Relaxed surfaces of Al2CTe (I-42d)

Miller indices refer to the conventional cell with roughly a = 5.5 Å, c = 10.1 Å. A slab's termination, or an adsorbate's site, needn't be the most stable one. Unless it was free, the lattice is the bulk crystal's, which may come from another functional.

A (101) slab (24 Al, 12 C and 12 Te atoms), relaxed in r2SCAN:
48
Lattice="5.4533 0 0 0 11.4276 0 0 0 28.6369" pbc="T T F"
Te 0.42 0.084 7.171
Te 2.632 6.83 7.396
Al 1.044 8.962 7.731
C 2.567 3.149 8.992
Al 1.422 4.649 8.985
Al 4.307 10.413 9.157
Al 2.018 1.325 9.277
C 5.414 8.818 9.281
Al 4.587 7.051 9.489
C 5.349 5.312 10.035
Al 4.031 3.797 10.052
C 2.731 11.055 10.123
Al 1.41 9.583 10.454
Te 5.423 1.751 11.164
Te 2.69 7.469 11.369
Al 3.439 0.157 11.949
Al 0.66 5.742 11.873
Te 2.693 3.992 12.478
Te 5.393 9.782 12.64
Al 1.317 1.97 13.624
C 5.415 6.21 13.695
Al 4.055 7.668 13.703
C 2.674 0.525 13.757
Al 4.668 4.449 14.266
Al 1.941 10.203 14.371
C 5.4 2.7 14.88
Al 1.328 6.984 14.934
C 2.689 8.442 14.942
Al 4.043 1.255 15.013
Te 2.667 4.871 15.997
Te 5.419 10.661 16.158
Al 0.712 3.068 16.688
Al 3.387 8.91 16.764
Te 5.417 7.183 17.268
Te 2.697 1.474 17.473
Al 4.137 5.069 18.183
C 0.004 3.597 18.513
C 2.623 9.34 18.602
Al 1.304 10.855 18.585
Al 1.86 7.602 19.148
Al 4.745 1.9 19.36
C 2.687 5.835 19.356
Al 1.58 4.239 19.479
C 5.294 0.075 19.645
Al 4.148 10.003 19.651
Al 3.77 5.691 20.906
Te 5.358 7.822 21.241
Te 3.146 3.141 21.466

A (101) slab (12 Al, 6 C and 6 Te atoms), relaxed in r2SCAN with the first 8 atoms held:
24
Lattice="5.4533 0 0 -2.7266 5.7138 0 0 0 27.4878" pbc="T T F"
Al 1.363 4.567 11.922
C 2.727 3.111 11.971
Al 1.989 1.358 12.57
Al -1.363 3.863 13.218
C 0 5.318 13.169
Te 0 1.81 14.367
Al 3.464 0.057 14.966
Te 2.727 4.017 15.566
C -2.706 5.695 7.193
Al 4.03 1.038 7.667
Al 2.257 3.99 7.819
Al 1.295 0.744 8.411
C 2.679 2.182 8.369
Te 0.006 4.352 9.369
Al 3.444 2.663 10.207
Te -0.001 0.928 10.778
Al 1.378 1.921 16.651
C 2.751 0.517 16.76
Al -0.741 4.524 17.468
C 0.009 2.716 17.85
Al 4.08 1.26 18.132
Al 1.245 2.981 19.302
Te 2.818 5.064 19.343
Te 2.827 1.46 20.549

A (102) slab (24 Al, 12 C and 12 Te atoms), relaxed in r2SCAN:
48
Lattice="5.4533 0 0 0 14.8258 0 0 0 24.3426" pbc="T T F"
Te 2.766 1.862 7.028
Te 2.658 12.899 7.201
Al 1.827 4.264 7.528
C 2.76 5.823 7.69
Al 2.188 7.61 7.749
C 2.638 9.421 7.821
Al 1.192 0.054 8.008
Al 1.43 10.761 8.296
Al 4.055 9.696 9.053
Te 5.364 3.663 9.217
Te 5.423 7.44 9.337
Al 4.582 12.918 9.312
C 5.371 14.763 9.437
Al 3.463 5.664 9.478
C 5.364 11.127 9.482
Al 4.021 1.383 9.696
Al 1.26 0.296 10.918
C 2.655 1.69 11.126
Al 1.913 3.563 11.139
Te 2.636 12.816 11.197
C 2.67 5.399 11.277
Al 0.659 10.944 11.339
Te 2.677 9.126 11.413
Al 1.303 6.817 11.639
Al 4.029 5.697 12.704
Te 5.403 3.389 12.93
Al 3.386 1.57 13.004
C 5.397 7.115 13.066
Te 5.363 14.524 13.146
Al 4.64 8.952 13.204
C 5.382 10.824 13.216
Al 3.987 12.219 13.424
Al 1.294 11.131 14.646
C 2.638 1.388 14.86
Al 0.736 6.851 14.865
C 2.645 12.578 14.905
Te 2.697 5.075 15.005
Al 1.856 14.423 15.031
Te 2.638 8.852 15.126
Al 1.329 2.819 15.289
Al 4.156 1.754 16.046
Al 3.918 12.46 16.334
C 5.365 3.094 16.522
Al 4.915 4.904 16.593
C 0.033 6.692 16.653
Al 4.554 8.251 16.814
Te 5.385 14.442 17.142
Te 0.04 10.653 17.314

A (103) slab (32 Al, 16 C and 16 Te atoms), relaxed in r2SCAN:
64
Lattice="5.4533 0 0 0 19.1962 0 0 0 25.6715" pbc="T T F"
Te 2.649 3.915 7.734
Al 5.128 7.881 7.667
Te 5.384 13.307 7.81
C 5.401 9.71 7.929
Te 0.113 17.073 8.43
Al 4.212 11.017 8.547
Al 0.771 5.746 8.674
C 2.655 0.132 8.793
Al 1.718 1.764 8.861
Te 2.746 7.527 8.885
Al 4.509 0.312 8.97
Al 3.919 15.159 8.963
Al 1.411 9.83 9.115
C 0.006 1.794 9.727
C 2.684 11.168 9.768
Al 4.541 3.512 9.864
Al 1.872 12.96 9.882
C 2.642 14.746 10.338
C 5.352 5.238 10.387
Al 1.254 16.118 10.799
Te 2.51 18.521 10.781
Al 4.017 6.565 11.049
Te 5.394 8.839 11.377
Al 0.64 1.234 11.499
Al 3.394 10.683 11.574
Te 2.676 2.968 11.729
Te 5.376 12.53 11.732
Al 1.264 5.268 11.81
Al 3.967 14.843 11.85
C 5.367 16.171 12.303
C 2.613 6.563 12.482
Al 4.659 18.011 12.629
Al 1.933 8.358 13.042
C 5.34 0.61 13.189
C 2.641 10.198 13.369
Al 1.24 11.526 13.822
Al 3.991 1.905 13.861
Te 5.403 4.205 13.942
Te 2.649 13.839 13.939
Al 0.667 15.687 14.098
Al 3.367 5.94 14.173
Te 2.667 17.531 14.295
Al 1.29 0.609 14.622
Te 5.237 7.849 14.891
Al 3.98 10.252 14.873
C 2.625 1.935 15.285
C 5.369 11.624 15.334
Al 1.814 3.661 15.807
Al 4.598 13.41 15.79
C 2.732 5.379 15.945
C 5.411 15.202 15.903
Al 4.137 16.54 16.556
Al 1.782 6.861 16.701
Al 1.193 11.21 16.709
Al 4.445 5.409 16.811
Te 0.02 18.843 16.786
C 5.382 7.041 16.879
Al 3.498 1.427 16.997
Al 1.486 15.353 17.124
Te 2.84 9.297 17.241
C 2.674 16.66 17.742
Te 5.375 3.258 17.937
Te 2.657 13.063 17.861
Al 2.401 18.488 18.005

A (110) slab (12 Al, 6 C and 6 Te atoms), relaxed in r2SCAN:
24
Lattice="6.331 0 0 -1.6338 6.1166 0 0 0 24.7853" pbc="T T F"
Te 3.301 0.031 7.213
C 5.456 3.077 7.694
Al -0.536 4.888 7.658
Al 3.691 2.606 8.172
Al 0.444 2.568 8.969
C 2.292 3.078 9.447
Te 6.243 0.056 9.573
Al 2.13 5.043 9.83
Al 2.991 1.987 10.997
C 3.098 0.018 11.373
Te 5.472 3.063 11.452
Al -0.416 5.694 11.932
Al 2.75 5.694 12.853
Te 2.306 3.063 13.333
C 6.263 0.018 13.412
Al -0.175 1.987 13.788
Al -1.035 5.043 14.955
Te 3.078 0.056 15.212
C 5.457 3.078 15.338
Al 3.609 2.568 15.817
Al 0.526 2.606 16.613
C 2.291 3.077 17.091
Al 2.629 4.888 17.127
Te 0.136 0.031 17.573
